Relaxed structures: R-3m CuAlO2(01-12) on F-43m SiGe(110)

4 cells of CuAlO2(01-12) on 3 of SiGe(110), with [2-1-10] along [001]; the film is strained by −0.2% and −2.4% in the plane and +0.9% along its normal. The learned potential PET-MAD placed the film on the substrate, for up to three pairs of terminations. DFT then relaxed up to 6 Å on each side of the interface, with the rest of the substrate held and the rest of the film rigid, and the same atoms of each slab alone.

The interface (32 Al, 32 Cu, 36 Ge, 6 H, 64 O and 36 Si atoms), relaxed in r2SCAN+rVV10:
206
Lattice="0 5.5305 0 -11.7319 0 0 0 0 56" pbc="T T F"
H -9.77 3.64 6.825
H -5.859 3.64 6.825
H -1.949 3.64 6.825
H -11.718 0.519 6.855
H -7.808 0.519 6.855
H -3.897 0.519 6.855
Si -11.725 1.399 8.062
Si -7.814 1.399 8.062
Si -3.903 1.399 8.062
Ge -9.769 2.748 8.078
Ge -5.858 2.748 8.078
Ge -1.948 2.748 8.078
Ge -11.725 0.002 9.997
Ge -7.814 0.002 9.997
Ge -3.903 0.002 9.997
Si -9.771 4.153 9.997
Si -5.86 4.153 9.997
Si -1.95 4.153 9.997
Si -11.729 1.384 11.95
Si -7.819 1.384 11.95
Si -3.908 1.384 11.95
Ge -9.773 2.767 11.952
Ge -5.862 2.767 11.952
Ge -1.952 2.767 11.952
Ge -7.821 0 13.906
Ge -3.911 0 13.906
Ge 0 0 13.906
Si -9.777 4.148 13.906
Si -5.866 4.148 13.906
Si -1.955 4.148 13.906
Si -7.821 1.383 15.861
Si -3.911 1.383 15.861
Si 0 1.383 15.861
Ge -9.777 2.765 15.861
Ge -5.866 2.765 15.861
Ge -1.955 2.765 15.861
Ge -7.821 0 17.817
Ge -3.911 0 17.817
Ge 0 0 17.817
Si -9.777 4.148 17.817
Si -5.866 4.148 17.817
Si -1.955 4.148 17.817
Si -7.821 1.383 19.772
Si -3.911 1.383 19.772
Si 0 1.383 19.772
Ge -9.777 2.765 19.772
Ge -5.866 2.765 19.772
Ge -1.955 2.765 19.772
Ge -7.821 0 21.727
Ge -3.911 0 21.727
Ge 0 0 21.727
Si -9.777 4.148 21.727
Si -5.866 4.148 21.727
Si -1.955 4.148 21.727
Si -7.821 1.383 23.683
Si -3.911 1.383 23.683
Si 0 1.383 23.683
Ge -9.777 2.765 23.683
Ge -5.866 2.765 23.683
Ge -1.955 2.765 23.683
Ge -0.031 0.002 25.639
Si -9.773 4.163 25.624
Si -5.883 4.17 25.605
Ge -3.885 5.523 25.62
Ge -7.832 0.017 25.665
Si -1.961 4.122 25.695
Si -3.9 1.401 27.543
Ge -9.763 2.741 27.526
Ge -5.861 2.709 27.471
Si -0.019 1.464 27.557
Si -7.809 1.319 27.708
Ge -1.975 2.877 27.789
Ge -7.827 4.974 29.377
Ge -11.592 0.182 29.527
Si -5.704 3.861 29.523
Ge -4.197 0.239 29.572
Si -9.969 3.897 29.589
Si -2.012 4.691 29.587
Cu -5.88 2.224 31.175
O -1.986 4.524 31.363
O -2.001 1.874 31.496
O -7.83 2.051 31.488
O -7.799 4.907 31.486
Cu -0.148 1.834 31.793
Al -8.937 3.405 31.949
Al -3.135 0.561 32.006
Cu -6.003 4.722 32.018
Cu -0.134 4.694 31.996
Al -3.024 3.211 32.148
Al -8.809 0.718 32.159
O -10.119 1.998 32.526
O -4.199 4.653 32.545
O -10.064 4.825 32.549
O -4.279 1.934 32.557
O -2.614 0.538 33.864
O -2.596 3.311 33.929
O -8.481 3.397 33.865
O -8.459 0.641 33.954
Cu -0.836 0.573 34.384
Al -3.802 1.932 34.399
Al -9.651 2.017 34.4
Cu -6.715 3.381 34.416
Cu -0.822 3.352 34.419
Al -3.765 4.706 34.416
Al -9.632 4.766 34.401
Cu -6.697 0.582 34.471
O -10.798 0.615 34.929
O -4.921 0.558 34.938
O -4.933 3.337 34.933
O -10.79 3.383 34.931
O -9.162 1.986 36.26
O -3.294 1.961 36.253
O -9.16 4.746 36.26
O -3.29 4.729 36.261
Al -10.314 0.591 36.787
Al -4.448 0.591 36.787
Cu -7.38 1.971 36.785
Cu -1.514 1.971 36.785
Al -10.314 3.356 36.787
Al -4.448 3.356 36.787
Cu -7.38 4.737 36.785
Cu -1.514 4.737 36.785
O -11.47 1.982 37.315
O -5.604 1.982 37.315
O -11.47 4.747 37.315
O -5.604 4.747 37.315
O -9.838 0.584 38.637
O -3.972 0.584 38.637
O -9.838 3.35 38.637
O -3.972 3.35 38.637
Cu -8.061 0.589 39.163
Cu -2.195 0.589 39.163
Al -10.995 1.974 39.165
Al -5.129 1.974 39.165
Cu -8.061 3.354 39.163
Cu -2.195 3.354 39.163
Al -10.995 4.739 39.165
Al -5.129 4.739 39.165
O -6.285 0.599 39.694
O -0.419 0.599 39.694
O -6.285 3.365 39.694
O -0.419 3.365 39.694
O -10.52 1.967 41.016
O -4.654 1.967 41.016
O -10.52 4.732 41.016
O -4.654 4.732 41.016
Al -11.676 0.591 41.543
Al -5.81 0.591 41.543
Cu -8.742 1.971 41.541
Cu -2.876 1.971 41.541
Al -11.676 3.356 41.543
Al -5.81 3.356 41.543
Cu -8.742 4.737 41.541
Cu -2.876 4.737 41.541
O -6.967 1.982 42.072
O -1.101 1.982 42.072
O -6.967 4.747 42.072
O -1.101 4.747 42.072
O -11.201 0.584 43.394
O -5.335 0.584 43.394
O -11.201 3.35 43.394
O -5.335 3.35 43.394
Cu -9.424 0.589 43.919
Cu -3.558 0.589 43.919
Al -6.492 1.974 43.921
Al -0.626 1.974 43.921
Cu -9.424 3.354 43.919
Cu -3.558 3.354 43.919
Al -6.492 4.739 43.921
Al -0.626 4.739 43.921
O -7.643 0.591 44.442
O -1.777 0.591 44.442
O -7.643 3.357 44.442
O -1.777 3.357 44.442
O -6.027 1.973 45.787
O -0.161 1.973 45.787
O -6.027 4.738 45.787
O -0.161 4.738 45.787
Al -7.172 0.591 46.303
Al -1.306 0.591 46.303
Cu -10.122 1.97 46.278
Cu -4.256 1.97 46.278
Al -7.172 3.356 46.303
Al -1.306 3.356 46.303
Cu -10.122 4.736 46.278
Cu -4.256 4.736 46.278
O -8.34 1.973 46.763
O -2.474 1.973 46.763
O -8.34 4.738 46.763
O -2.474 4.738 46.763
O -6.783 0.59 48.248
O -0.917 0.59 48.248
O -6.783 3.356 48.248
O -0.917 3.356 48.248
Al -8.068 1.974 48.6
Al -2.202 1.974 48.6
Al -8.068 4.739 48.6
Al -2.202 4.739 48.6
Cu -10.831 0.588 48.687
Cu -4.965 0.588 48.687
Cu -10.831 3.353 48.687
Cu -4.965 3.353 48.687
O -9.05 0.591 49.184
O -3.184 0.591 49.184
O -9.05 3.356 49.184
O -3.184 3.356 49.184

The strained slab of R-3m CuAlO2(01-12) alone (32 Al, 32 Cu and 64 O atoms), relaxed in r2SCAN+rVV10:
128
Lattice="0 5.5305 0 -11.7319 0 0 0 0 30.72" pbc="T T F"
O -7.796 1.991 6.53
O -1.929 1.991 6.53
O -7.795 4.756 6.53
O -1.93 4.756 6.53
Cu -6.021 1.991 7.047
Cu -0.155 1.991 7.047
Cu -6.021 4.756 7.047
Cu -0.155 4.756 7.047
Al -8.773 0.608 7.118
Al -2.907 0.609 7.118
Al -8.773 3.374 7.118
Al -2.907 3.373 7.118
O -10.065 1.991 7.47
O -4.2 1.991 7.47
O -10.066 4.757 7.47
O -4.199 4.757 7.47
O -8.499 0.608 8.946
O -2.633 0.609 8.946
O -8.499 3.374 8.946
O -2.633 3.374 8.946
Cu -6.718 0.609 9.439
Cu -0.852 0.609 9.438
Al -9.669 1.991 9.407
Al -3.803 1.991 9.408
Cu -6.718 3.374 9.439
Cu -0.853 3.374 9.438
Al -9.669 4.756 9.407
Al -3.803 4.756 9.407
O -10.81 0.609 9.926
O -4.944 0.609 9.926
O -10.81 3.374 9.926
O -4.944 3.374 9.926
O -9.19 1.991 11.267
O -3.324 1.991 11.267
O -9.19 4.756 11.267
O -3.324 4.756 11.267
Al -10.341 0.61 11.793
Al -4.475 0.61 11.793
Cu -7.407 1.99 11.79
Cu -1.541 1.99 11.79
Al -10.341 3.375 11.793
Al -4.475 3.375 11.793
Cu -7.407 4.755 11.79
Cu -1.541 4.755 11.79
O -11.497 2 12.321
O -5.631 2 12.321
O -11.497 4.766 12.321
O -5.631 4.766 12.321
O -9.866 0.603 13.643
O -4 0.603 13.643
O -9.866 3.368 13.643
O -4 3.368 13.643
Cu -8.088 0.607 14.169
Cu -2.222 0.607 14.169
Al -11.022 1.992 14.171
Al -5.156 1.992 14.171
Cu -8.088 3.373 14.169
Cu -2.222 3.373 14.169
Al -11.022 4.758 14.171
Al -5.156 4.758 14.171
O -6.313 0.618 14.699
O -0.447 0.618 14.699
O -6.313 3.383 14.699
O -0.447 3.383 14.699
O -10.547 1.986 16.021
O -4.681 1.986 16.021
O -10.547 4.751 16.021
O -4.681 4.751 16.021
Al -11.704 0.61 16.549
Al -5.838 0.61 16.549
Cu -8.77 1.99 16.547
Cu -2.904 1.99 16.547
Al -11.704 3.375 16.549
Al -5.838 3.375 16.549
Cu -8.77 4.755 16.547
Cu -2.904 4.755 16.547
O -6.994 2 17.078
O -1.128 2 17.078
O -6.994 4.766 17.078
O -1.128 4.766 17.078
O -11.228 0.603 18.399
O -5.362 0.603 18.399
O -11.228 3.368 18.399
O -5.362 3.368 18.399
Cu -9.451 0.607 18.925
Cu -3.585 0.607 18.925
Al -6.519 1.992 18.927
Al -0.653 1.992 18.927
Cu -9.451 3.373 18.925
Cu -3.585 3.373 18.925
Al -6.519 4.758 18.927
Al -0.653 4.758 18.927
O -7.67 0.61 19.448
O -1.804 0.61 19.448
O -7.67 3.375 19.448
O -1.804 3.375 19.448
O -6.054 1.991 20.793
O -0.189 1.991 20.793
O -6.054 4.756 20.793
O -0.189 4.756 20.793
Al -7.199 0.609 21.309
Al -1.333 0.609 21.309
Cu -10.149 1.989 21.284
Cu -4.283 1.989 21.284
Al -7.199 3.375 21.309
Al -1.333 3.375 21.309
Cu -10.149 4.754 21.284
Cu -4.283 4.754 21.284
O -8.367 1.991 21.768
O -2.501 1.991 21.768
O -8.367 4.757 21.768
O -2.501 4.757 21.768
O -6.81 0.609 23.253
O -0.944 0.609 23.253
O -6.81 3.374 23.253
O -0.944 3.374 23.253
Al -8.095 1.993 23.605
Al -2.229 1.993 23.605
Al -8.095 4.758 23.605
Al -2.229 4.758 23.605
Cu -10.858 0.606 23.693
Cu -4.992 0.606 23.693
Cu -10.858 3.372 23.693
Cu -4.992 3.372 23.693
O -9.077 0.609 24.19
O -3.211 0.609 24.19
O -9.077 3.375 24.19
O -3.211 3.375 24.19
